Relaxed crystal structures

TaW2N3 (P3121), relaxed in r2SCAN:
{"group": "P3_121", "cell": {"a": 5.858, "c": 7.173}, "sites": [["Ta", "3a", 0.8307, 0, "1/3"], ["W", "6c", 0.3334, 0.502, 0.3369], ["N", "3b", 0.8264, 0, "5/6"], ["N", "6c", 0.3355, 0.5047, 0.8309]]}

TaW3C3 (Pm-3m), relaxed in r2SCAN:
{"group": "Pm-3m", "cell": {"a": 4.325}, "sites": [["Ta", "1a", 0, 0, 0], ["W", "3c", 0, 0.5, 0.5], ["C", "3d", 0.5, 0, 0]]}

TaW3C3 (R3m), no spin, relaxed in r2SCAN:
{"group": "R3m", "cell": {"a": 3.044, "c": 29.976}, "sites": [["Ta", "3a", 0, 0, 0], ["W", "3a", 0, 0, 0.2491], ["W", "3a", 0, 0, 0.5051], ["W", "3a", 0, 0, 0.7529], ["C", "3a", 0, 0, 0.1318], ["C", "3a", 0, 0, 0.3779], ["C", "3a", 0, 0, 0.6222]]}

Ta2W3Sn (P4/nmm), relaxed in r2SCAN:
{"group": "P4/nmm", "origin": 2, "cell": {"a": 3.199, "c": 21.452}, "sites": [["W", "2c", 0.25, 0.25, 0.0359], ["Ta", "2c", 0.25, 0.25, 0.8878], ["W", "2c", 0.25, 0.25, 0.1896], ["W", "2c", 0.25, 0.25, 0.7389], ["Ta", "2c", 0.25, 0.25, 0.3364], ["Sn", "2c", 0.25, 0.25, 0.569]]}

Ta2W3Zn (P4/nmm), relaxed in r2SCAN:
{"group": "P4/nmm", "origin": 2, "cell": {"a": 3.178, "c": 19.512}, "sites": [["W", "2c", 0.25, 0.25, 0.0398], ["Ta", "2c", 0.25, 0.25, 0.876], ["W", "2c", 0.25, 0.25, 0.2096], ["W", "2c", 0.25, 0.25, 0.7113], ["Ta", "2c", 0.25, 0.25, 0.3723], ["Zn", "2c", 0.25, 0.25, 0.5363]]}

TiTaW3Cd (P4/nmm), relaxed in r2SCAN:
{"group": "P4/nmm", "origin": 2, "cell": {"a": 3.197, "c": 20.083}, "sites": [["W", "2c", 0.25, 0.25, 0.0384], ["Ta", "2c", 0.25, 0.25, 0.8801], ["W", "2c", 0.25, 0.25, 0.2026], ["W", "2c", 0.25, 0.25, 0.7208], ["Ti", "2c", 0.25, 0.25, 0.3541], ["Cd", "2c", 0.25, 0.25, 0.5484]]}

TiTaW3Cd (P4/nmm), relaxed in PBEsol:
{"group": "P4/nmm", "origin": 2, "cell": {"a": 3.182, "c": 19.846}, "sites": [["W", "2c", 0.25, 0.25, 0.0388], ["Ta", "2c", 0.25, 0.25, 0.8795], ["W", "2c", 0.25, 0.25, 0.2035], ["W", "2c", 0.25, 0.25, 0.7191], ["Ti", "2c", 0.25, 0.25, 0.3558], ["Cd", "2c", 0.25, 0.25, 0.5479]]}

TiTaW3Hg (P4/nmm), relaxed in r2SCAN:
{"group": "P4/nmm", "origin": 2, "cell": {"a": 3.204, "c": 19.973}, "sites": [["W", "2c", 0.25, 0.25, 0.0386], ["Ta", "2c", 0.25, 0.25, 0.8796], ["W", "2c", 0.25, 0.25, 0.2033], ["W", "2c", 0.25, 0.25, 0.7199], ["Ti", "2c", 0.25, 0.25, 0.3558], ["Hg", "2c", 0.25, 0.25, 0.5516]]}

TiTaW6Hg (P4/nmm), relaxed in r2SCAN:
{"group": "P4/nmm", "origin": 2, "cell": {"a": 3.191, "c": 29.443}, "sites": [["W", "2c", 0.25, 0.25, 0.0264], ["W", "2c", 0.25, 0.25, 0.9193], ["W", "2c", 0.25, 0.25, 0.1333], ["Ta", "2c", 0.25, 0.25, 0.8106], ["W", "2c", 0.25, 0.25, 0.2446], ["W", "2c", 0.25, 0.25, 0.702], ["W", "2c", 0.25, 0.25, 0.3513], ["Ti", "2c", 0.25, 0.25, 0.5979], ["Hg", "2c", 0.25, 0.25, 0.4651]]}

TiTa2W5Hg (P4/nmm), relaxed in r2SCAN:
{"group": "P4/nmm", "origin": 2, "cell": {"a": 3.201, "c": 29.656}, "sites": [["W", "2c", 0.25, 0.25, 0.0259], ["Ta", "2c", 0.25, 0.25, 0.9186], ["W", "2c", 0.25, 0.25, 0.137], ["W", "2c", 0.25, 0.25, 0.8112], ["Ta", "2c", 0.25, 0.25, 0.244], ["W", "2c", 0.25, 0.25, 0.7], ["W", "2c", 0.25, 0.25, 0.3516], ["Ti", "2c", 0.25, 0.25, 0.5971], ["Hg", "2c", 0.25, 0.25, 0.4652]]}

TiTa2W5In (P4/nmm), relaxed in r2SCAN:
{"group": "P4/nmm", "origin": 2, "cell": {"a": 3.197, "c": 30.381}, "sites": [["W", "2c", 0.25, 0.25, 0.0253], ["Ta", "2c", 0.25, 0.25, 0.9205], ["W", "2c", 0.25, 0.25, 0.1339], ["W", "2c", 0.25, 0.25, 0.8155], ["Ta", "2c", 0.25, 0.25, 0.2385], ["W", "2c", 0.25, 0.25, 0.7067], ["W", "2c", 0.25, 0.25, 0.3434], ["Ti", "2c", 0.25, 0.25, 0.6053], ["In", "2c", 0.25, 0.25, 0.4553]]}

TiTa2W5Hg (P4/nmm), relaxed in r2SCAN:
{"group": "P4/nmm", "origin": 2, "cell": {"a": 3.195, "c": 59.716}, "sites": [["W", "2c", 0.25, 0.25, 0.0134], ["W", "2c", 0.25, 0.25, 0.9607], ["Ta", "2c", 0.25, 0.25, 0.0668], ["W", "2c", 0.25, 0.25, 0.9055], ["W", "2c", 0.25, 0.25, 0.1202], ["Ta", "2c", 0.25, 0.25, 0.8521], ["W", "2c", 0.25, 0.25, 0.1756], ["W", "2c", 0.25, 0.25, 0.7987], ["Ta", "2c", 0.25, 0.25, 0.2289], ["W", "2c", 0.25, 0.25, 0.7434], ["W", "2c", 0.25, 0.25, 0.2823], ["Ta", "2c", 0.25, 0.25, 0.6901], ["W", "2c", 0.25, 0.25, 0.3378], ["W", "2c", 0.25, 0.25, 0.6366], ["Ti", "2c", 0.25, 0.25, 0.3891], ["Hg", "2c", 0.25, 0.25, 0.5812], ["Ti", "2c", 0.25, 0.25, 0.4509], ["Hg", "2c", 0.25, 0.25, 0.5181]]}

TiTa2W5Hg (Cmcm), relaxed in r2SCAN:
{"group": "Cmcm", "cell": {"a": 3.191, "b": 60.533, "c": 3.192}, "sites": [["Hg", "4c", 0, 0.0205, 0.25], ["Ti", "4c", 0, 0.4482, 0.25], ["W", "4c", 0, 0.0775, 0.25], ["W", "4c", 0, 0.3973, 0.25], ["Ta", "4c", 0, 0.1302, 0.25], ["W", "4c", 0, 0.3426, 0.25], ["W", "4c", 0, 0.1828, 0.25], ["Ta", "4c", 0, 0.2899, 0.25], ["W", "4c", 0, 0.2373, 0.25]]}
